Crystal record: Cu2VN2Br (P-6m2)

The formula and the starting structure were drawn at random, so another structure may well be more stable.

VASP relaxed the cell in LDA, with PBE PAW potentials (N, V_sv, Cu, Br), a 520 eV cutoff, Gaussian smearing of 0.1 eV. That geometry also served for r2SCAN (VASP) and PBEsol (GPAW). A copy was also relaxed with the machine-learned potential SevenNet-l3i5.

Computing times, on virtual CPUs of a shared server
Method | k-points | One run
LDA (VASP) | 16×16×5 | not given
PBEsol (GPAW) | 16×16×5 | 5.4 min on 6 CPUs
r2SCAN (VASP) | 16×16×5 | not given
SevenNet-l3i5 | n/a | under 1 s on 1 CPU
One run is the wall time to compute the 6-atom cell from scratch, at fixed geometry with those k-points, plus any analysis of its bands, orbitals and charges, which differs between methods.

A machine-learned potential finds that this structure, once disturbed, distorts and gains at least 281 meV per atom. The density of states is a broadened average over interpolated bands, and can be 20% or more from the value at the Fermi level itself. The formation energy's elemental references include the Br2 molecule. The spins were started parallel, and another order may lie lower.

Hexagonal, P-6m2 (No. 187), with a = 2.935 Å, c = 9.209 Å
N 2h (1/3, 2/3, 0.374)
V 1f (2/3, 1/3, 1/2)
Cu 2g (0, 0, 0.260)
Br 1a (0, 0, 0)

At 0 K, SevenNet-l3i5 finds it unstable, with imaginary vibration at the zone centre (down to 179i cm⁻¹).

Property | Method and value
Formation energy (eV/atom) | LDA gives −0.273, SevenNet-l3i5 gives 0.017
Spin moment per atom (μB) | LDA gives 0.02, r2SCAN gives 0.14, PBEsol gives 0.10
Volume per atom (Å³) | LDA gives 11.45, SevenNet-l3i5 gives 12.13
Density of states at E_F (states/eV per atom) | LDA gives 0.86, r2SCAN gives 0.43, PBEsol gives 0.71

It has no band gap in LDA, and the states at the Fermi level are mainly V d and Cu d.